Relaxed structures from a DFT study of BHOC(CH3)(CHC(CH3)(O)) adsorbed on Mo(110)

They can include metastable forms and reference structures, such as a clean host or a free molecule. Learned potentials proposed many of the starting structures, and made any amorphous part.

A slab (BC5H8Mo64O2), relaxed in rev-vdW-DF2 with the first 32 atoms held:
80
Lattice="10.9074 0 0 -3.6358 10.2836 0 0 0 25" pbc="T T F"
Mo 0 0 6
Mo 2.727 0 6
Mo 5.454 0 6
Mo 8.181 0 6
Mo -0.909 2.571 6
Mo 1.818 2.571 6
Mo 4.545 2.571 6
Mo 7.272 2.571 6
Mo -1.818 5.142 6
Mo 0.909 5.142 6
Mo 3.636 5.142 6
Mo 6.363 5.142 6
Mo -2.727 7.713 6
Mo 0 7.713 6
Mo 2.727 7.713 6
Mo 5.454 7.713 6
Mo 0.909 1.285 8.226
Mo 3.636 1.285 8.226
Mo 6.363 1.285 8.226
Mo 9.089 1.285 8.226
Mo 0 3.856 8.226
Mo 2.727 3.856 8.226
Mo 5.454 3.856 8.226
Mo 8.181 3.856 8.226
Mo -0.909 6.427 8.226
Mo 1.818 6.427 8.226
Mo 4.545 6.427 8.226
Mo 7.272 6.427 8.226
Mo -1.818 8.998 8.226
Mo 0.909 8.998 8.226
Mo 3.636 8.998 8.226
Mo 6.363 8.998 8.226
Mo 1.814 2.567 10.449
Mo 0.889 5.122 10.442
Mo 3.637 5.147 10.45
Mo 9.081 5.126 10.431
Mo -0.917 10.282 10.443
Mo 5.464 0.003 10.474
Mo 4.542 2.569 10.453
Mo 7.263 2.555 10.457
Mo 9.992 2.57 10.485
Mo 6.369 5.145 10.467
Mo -2.707 7.708 10.487
Mo 0.017 7.71 10.463
Mo 2.737 7.719 10.488
Mo 5.452 7.717 10.467
Mo -3.632 10.277 10.461
Mo 4.558 10.28 10.467
Mo 0.922 1.264 12.59
Mo 3.646 1.295 12.595
Mo 6.388 1.336 12.585
Mo 9.092 1.261 12.608
Mo 0.006 3.836 12.595
Mo 2.729 3.851 12.588
Mo 5.437 3.869 12.595
Mo 4.602 6.393 12.631
Mo 7.252 6.449 12.605
Mo -1.82 9.003 12.643
Mo 6.331 8.992 12.611
Mo 0.868 9.113 12.588
Mo 8.213 3.895 12.69
Mo 1.873 6.307 12.668
Mo -0.823 6.513 12.696
Mo 3.639 8.948 12.674
O 2.025 8.522 14.232
B 8.909 5.2 14.275
H 8.309 4.068 14.568
C 0.644 6.524 14.741
C 1.93 7.206 14.711
C -0.762 7.01 14.847
H 0.752 5.539 15.212
O -1.587 5.923 15.378
H 3.974 7.174 15.419
H -2.07 8.641 15.44
H -0.324 9.059 15.412
C -1.049 8.264 15.637
C 2.965 6.876 15.755
H 2.975 5.801 15.975
H 2.744 7.425 16.689
H -0.992 8.036 16.718

A slab (BC5H8Mo64O2), relaxed in rev-vdW-DF2 with the first 32 atoms held:
80
Lattice="10.9074 0 0 -3.6358 10.2836 0 0 0 25" pbc="T T F"
Mo 0 0 6
Mo 2.727 0 6
Mo 5.454 0 6
Mo 8.181 0 6
Mo -0.909 2.571 6
Mo 1.818 2.571 6
Mo 4.545 2.571 6
Mo 7.272 2.571 6
Mo -1.818 5.142 6
Mo 0.909 5.142 6
Mo 3.636 5.142 6
Mo 6.363 5.142 6
Mo -2.727 7.713 6
Mo 0 7.713 6
Mo 2.727 7.713 6
Mo 5.454 7.713 6
Mo 0.909 1.285 8.226
Mo 3.636 1.285 8.226
Mo 6.363 1.285 8.226
Mo 9.089 1.285 8.226
Mo 0 3.856 8.226
Mo 2.727 3.856 8.226
Mo 5.454 3.856 8.226
Mo 8.181 3.856 8.226
Mo -0.909 6.427 8.226
Mo 1.818 6.427 8.226
Mo 4.545 6.427 8.226
Mo 7.272 6.427 8.226
Mo -1.818 8.998 8.226
Mo 0.909 8.998 8.226
Mo 3.636 8.998 8.226
Mo 6.363 8.998 8.226
Mo 7.274 2.569 10.443
Mo 9.083 5.142 10.439
Mo 5.45 0.013 10.466
Mo 8.18 0.001 10.462
Mo 1.817 2.539 10.462
Mo -0.896 2.566 10.472
Mo 4.529 2.578 10.49
Mo 0.914 5.132 10.476
Mo 3.65 5.152 10.454
Mo 6.36 5.157 10.458
Mo 0.001 7.716 10.457
Mo 2.73 7.713 10.466
Mo 5.453 7.729 10.462
Mo 8.177 7.709 10.471
Mo -0.919 10.271 10.45
Mo 7.264 10.26 10.451
Mo 6.408 1.24 12.643
Mo 0.979 1.253 12.643
Mo 9.073 1.287 12.579
Mo 5.555 3.8 12.595
Mo 8.214 3.844 12.605
Mo -0.891 6.416 12.611
Mo 7.298 6.434 12.581
Mo 1.772 6.462 12.615
Mo 0.899 9.02 12.604
Mo 3.621 8.991 12.607
Mo 6.36 8.994 12.602
Mo -1.832 9.054 12.604
Mo 3.752 1.289 12.74
Mo -0.117 3.943 12.654
Mo 2.644 3.939 12.696
Mo 4.498 6.394 12.675
O 1.164 2.888 14.026
B 4.191 4.719 14.157
H 4.386 5.904 14.609
C 3.271 2.061 14.821
C 4.689 2.352 14.807
C 2.349 3.217 14.775
O 5.036 3.744 14.811
H 2.98 1.201 15.446
H 6.686 1.677 15.371
C 5.638 1.604 15.708
H 5.359 0.543 15.755
H 1.377 4.856 15.798
C 1.996 3.976 16.029
H 2.908 4.315 16.541
H 5.589 2.036 16.725
H 1.439 3.319 16.719

A slab (BC5H8Mo64O2), relaxed in rev-vdW-DF2 with the first 32 atoms held:
80
Lattice="10.9074 0 0 -3.6358 10.2836 0 0 0 25" pbc="T T F"
Mo 0 0 6
Mo 2.727 0 6
Mo 5.454 0 6
Mo 8.181 0 6
Mo -0.909 2.571 6
Mo 1.818 2.571 6
Mo 4.545 2.571 6
Mo 7.272 2.571 6
Mo -1.818 5.142 6
Mo 0.909 5.142 6
Mo 3.636 5.142 6
Mo 6.363 5.142 6
Mo -2.727 7.713 6
Mo 0 7.713 6
Mo 2.727 7.713 6
Mo 5.454 7.713 6
Mo 0.909 1.285 8.226
Mo 3.636 1.285 8.226
Mo 6.363 1.285 8.226
Mo 9.089 1.285 8.226
Mo 0 3.856 8.226
Mo 2.727 3.856 8.226
Mo 5.454 3.856 8.226
Mo 8.181 3.856 8.226
Mo -0.909 6.427 8.226
Mo 1.818 6.427 8.226
Mo 4.545 6.427 8.226
Mo 7.272 6.427 8.226
Mo -1.818 8.998 8.226
Mo 0.909 8.998 8.226
Mo 3.636 8.998 8.226
Mo 6.363 8.998 8.226
Mo 2.747 0.013 10.445
Mo 5.472 0.01 10.427
Mo 1.83 2.581 10.433
Mo 5.447 7.695 10.44
Mo -0.896 2.566 10.479
Mo 4.548 2.575 10.471
Mo 7.277 2.567 10.456
Mo 0.906 5.142 10.473
Mo 3.632 5.14 10.469
Mo 6.366 5.139 10.471
Mo 9.089 5.138 10.458
Mo -0.025 7.72 10.469
Mo 2.729 7.713 10.463
Mo 8.16 7.71 10.473
Mo -3.631 10.269 10.497
Mo 4.564 10.271 10.477
Mo 3.63 1.295 12.57
Mo 6.382 1.264 12.587
Mo 8.207 3.84 12.607
Mo -0.004 3.868 12.615
Mo 2.719 3.862 12.6
Mo 5.463 3.857 12.595
Mo -0.909 6.381 12.619
Mo 1.834 6.375 12.618
Mo 4.536 6.414 12.601
Mo 7.257 6.448 12.592
Mo 0.912 8.975 12.64
Mo 3.616 8.965 12.575
Mo 0.934 1.29 12.668
Mo 8.998 1.29 12.657
Mo -1.849 8.986 12.746
Mo 6.34 8.969 12.679
O 9.853 0.18 14.251
B -0.264 8.332 14.325
H 1.031 8.521 14.477
C 0.111 0.844 14.712
C 1.3 0.022 14.831
C -2.297 8.85 14.961
H 2.161 0.539 15.271
H 9.955 2.578 15.443
H 6.517 8.401 15.406
H 7.635 7.003 15.486
O -1.009 8.402 15.475
C 7.531 8.084 15.683
C -0.17 1.878 15.774
H 0.74 2.454 15.995
H 10.4 1.389 16.706
H 7.651 8.237 16.772

A slab (BC5H8Mo64O2), relaxed in rev-vdW-DF2 with the first 32 atoms held:
80
Lattice="10.9074 0 0 -3.6358 10.2836 0 0 0 25" pbc="T T F"
Mo 0 0 6
Mo 2.727 0 6
Mo 5.454 0 6
Mo 8.181 0 6
Mo -0.909 2.571 6
Mo 1.818 2.571 6
Mo 4.545 2.571 6
Mo 7.272 2.571 6
Mo -1.818 5.142 6
Mo 0.909 5.142 6
Mo 3.636 5.142 6
Mo 6.363 5.142 6
Mo -2.727 7.713 6
Mo 0 7.713 6
Mo 2.727 7.713 6
Mo 5.454 7.713 6
Mo 0.909 1.285 8.226
Mo 3.636 1.285 8.226
Mo 6.363 1.285 8.226
Mo 9.089 1.285 8.226
Mo 0 3.856 8.226
Mo 2.727 3.856 8.226
Mo 5.454 3.856 8.226
Mo 8.181 3.856 8.226
Mo -0.909 6.427 8.226
Mo 1.818 6.427 8.226
Mo 4.545 6.427 8.226
Mo 7.272 6.427 8.226
Mo -1.818 8.998 8.226
Mo 0.909 8.998 8.226
Mo 3.636 8.998 8.226
Mo 6.363 8.998 8.226
Mo 1.839 2.565 10.438
Mo 7.284 2.58 10.448
Mo 6.361 5.143 10.449
Mo -0.013 7.703 10.437
Mo 2.702 7.698 10.443
Mo 5.438 7.703 10.422
Mo -0.004 0.017 10.487
Mo 8.191 0.011 10.517
Mo -0.881 2.583 10.452
Mo 4.559 2.56 10.466
Mo -1.82 5.149 10.46
Mo 0.914 5.135 10.473
Mo 3.632 5.132 10.455
Mo 8.161 7.723 10.477
Mo -0.906 10.277 10.472
Mo 1.83 10.275 10.475
Mo 3.561 1.307 12.602
Mo 2.725 3.822 12.611
Mo 0.008 3.854 12.562
Mo 5.454 3.866 12.6
Mo 8.18 3.885 12.597
Mo -0.903 6.421 12.61
Mo 1.818 6.406 12.575
Mo 4.569 6.391 12.589
Mo 7.256 6.449 12.61
Mo -1.741 8.931 12.588
Mo 3.681 8.903 12.64
Mo 0.962 1.226 12.668
Mo 6.348 1.367 12.686
Mo 8.988 1.391 12.722
Mo 0.939 9.009 12.686
Mo 6.309 8.931 12.761
O 10.458 0.542 14.052
B 2.185 9.937 14.146
H 1.077 9.476 14.605
C 7.951 0.767 14.709
C 4.916 9.655 14.691
O 6.485 0.692 14.846
C 6.385 9.661 14.768
H 4.461 8.924 15.379
H -2.631 9.238 15.687
C 8.384 1.68 15.847
H 9.46 1.891 15.808
H 7.843 2.635 15.789
C 7.209 9.277 15.953
H 6.909 8.279 16.303
H 8.147 1.204 16.817
H 7.076 9.996 16.781
